Relaxed crystal structures

Bi2O2Se (I4/mmm), relaxed in HSE06+D3:
{"group": "I4/mmm", "cell": {"a": 3.832, "c": 11.981}, "sites": [["Bi", "4e", 0, 0, 0.3545], ["O", "4d", 0, 0.5, 0.25], ["Se", "2a", 0, 0, 0]]}

Bi2HgO2Se2 (C2/m), relaxed in HSE06+D3:
{"group": "C2/m", "cell": {"a": 5.5, "b": 5.492, "c": 9.483, "beta": 92.35}, "sites": [["Hg", "2a", 0, 0, 0], ["Bi", "4i", 0.2237, 0, 0.3682], ["O", "4h", 0, 0.2488, 0.5], ["Se", "4i", 0.7304, 0, 0.199]]}

BiAuOSe (Cmme), relaxed in HSE06+D3:
{"group": "Cmme", "cell": {"a": 5.62, "b": 5.586, "c": 9.491}, "sites": [["Au", "4d", 0, 0, 0.5], ["Bi", "4g", 0, 0.25, 0.1286], ["O", "4a", 0.25, 0, 0], ["Se", "4g", 0, 0.25, 0.7167]]}

Bi2O2Se (P-3m1), relaxed in HSE06+D3:
{"group": "P-3m1", "cell": {"a": 3.943, "c": 6.897}, "sites": [["Bi", "2d", "1/3", "2/3", 0.2852], ["O", "2d", "1/3", "2/3", 0.6177], ["Se", "1a", 0, 0, 0]]}

Bi2HgO2Se2 (P-4m2), relaxed in HSE06+D3:
{"group": "P-4m2", "cell": {"a": 3.888, "c": 9.225}, "sites": [["Hg", "1d", 0, 0, 0.5], ["Bi", "2g", 0, 0.5, 0.1345], ["O", "1a", 0, 0, 0], ["O", "1b", 0.5, 0.5, 0], ["Se", "2g", 0, 0.5, 0.6937]]}

Bi2PtO2Se2 (Immm), relaxed in HSE06+D3:
{"group": "Immm", "cell": {"a": 3.69, "b": 4.059, "c": 17.423}, "sites": [["Pt", "2a", 0, 0, 0], ["Bi", "4j", 0.5, 0, 0.3214], ["O", "4i", 0, 0, 0.2439], ["Se", "4j", 0.5, 0, 0.0911]]}

Bi2O2Se (C2/m), relaxed in HSE06+D3:
{"group": "C2/m", "cell": {"a": 12.725, "b": 3.816, "c": 9.24, "beta": 118.52}, "sites": [["Bi", "4i", 0.1634, 0, 0.0848], ["Bi", "4i", 0.4937, 0, 0.3005], ["O", "4i", 0.3441, 0, 0.0536], ["O", "4i", 0.015, 0, 0.1644], ["Se", "4i", 0.1576, 0, 0.6363]]}

LuBi3O4Se2 (Amm2), relaxed in HSE06+D3:
{"group": "Amm2", "cell": {"a": 5.374, "b": 5.372, "c": 11.894}, "sites": [["Lu", "2a", 0, 0, 0.099], ["Bi", "2b", 0.5, 0, 0.6074], ["Bi", "2b", 0.5, 0, 0.8979], ["Bi", "2a", 0, 0, 0.3989], ["O", "8f", 0.2476, 0.2477, 0.0004], ["Se", "2b", 0.5, 0, 0.2408], ["Se", "2a", 0, 0, 0.7405]]}

LuBi3O4Se2 (Cm), relaxed in HSE06+D3:
{"group": "Cm", "cell": {"a": 12.473, "b": 3.784, "c": 7.623, "beta": 107.55}, "sites": [["Lu", "2a", 0.102, 0, 0.051], ["Bi", "2a", 0.1097, 0, 0.552], ["Bi", "2a", 0.4021, 0, 0.705], ["Bi", "2a", 0.3996, 0, 0.1984], ["O", "2a", 0.0025, 0, 0.7532], ["O", "2a", 0.0058, 0, 0.2525], ["O", "2a", 0.5037, 0, -0.0002], ["O", "2a", 0.5022, 0, 0.5044], ["Se", "2a", 0.744, 0, 0.8881], ["Se", "2a", 0.7428, 0, 0.3572]]}

LuBi3O4Se2 (P4mm), relaxed in HSE06+D3:
{"group": "P4mm", "cell": {"a": 3.796, "c": 11.918}, "sites": [["Lu", "1a", 0, 0, 0.0965], ["Bi", "1a", 0, 0, 0.3929], ["Bi", "1b", 0.5, 0.5, 0.6055], ["Bi", "1b", 0.5, 0.5, 0.8996], ["O", "2c", 0.5, 0, 0.0011], ["O", "2c", 0.5, 0, 0.4942], ["Se", "1b", 0.5, 0.5, 0.233], ["Se", "1a", 0, 0, 0.7422]]}

LuBi3O4Se2 (Cm), relaxed in r2SCAN+rVV10:
{"group": "Cm", "cell": {"a": 12.655, "b": 3.82, "c": 7.71, "beta": 107.37}, "sites": [["Lu", "2a", 0, 0, 0], ["Bi", "2a", 0.0082, 0, 0.4996], ["Bi", "2a", 0.2996, 0, 0.1481], ["Bi", "2a", 0.3034, 0, 0.6566], ["O", "2a", 0.4011, 0, 0.4538], ["O", "2a", 0.4044, 0, 0.9505], ["O", "2a", 0.9029, 0, 0.7054], ["O", "2a", 0.9055, 0, 0.2008], ["Se", "2a", 0.6408, 0, 0.3059], ["Se", "2a", 0.6429, 0, 0.8391]]}

LuBi3O4Se2 (Cm), relaxed in r2SCAN+rVV10:
{"group": "Cm", "cell": {"a": 25.478, "b": 3.878, "c": 3.838, "beta": 91.29}, "sites": [["Lu", "2a", 0, 0, 0], ["Bi", "2a", 0.5969, 0, 0.5133], ["Bi", "2a", 0.4047, 0, 0.4804], ["Bi", "2a", 0.7453, 0, 0.4157], ["O", "2a", 0.0546, 0, 0.5083], ["O", "2a", 0.9492, 0, 0.4938], ["O", "2a", 0.5541, 0, 0.0077], ["O", "2a", 0.45, 0, 0.9942], ["Se", "2a", 0.1894, 0, 0.007], ["Se", "2a", 0.8264, 0, 0.982]]}

LuBi3O4Se2 (Cm), relaxed in HSE06+D3:
{"group": "Cm", "cell": {"a": 24.971, "b": 3.847, "c": 3.802, "beta": 91.12}, "sites": [["Lu", "2a", 0, 0, 0], ["Bi", "2a", 0.5985, 0, 0.512], ["Bi", "2a", 0.403, 0, 0.4822], ["Bi", "2a", 0.7439, 0, 0.4213], ["O", "2a", 0.0559, 0, 0.5073], ["O", "2a", 0.948, 0, 0.4946], ["O", "2a", 0.5553, 0, 0.0067], ["O", "2a", 0.4489, 0, 0.9948], ["Se", "2a", 0.1892, 0, 0.0019], ["Se", "2a", 0.8257, 0, 0.9825]]}
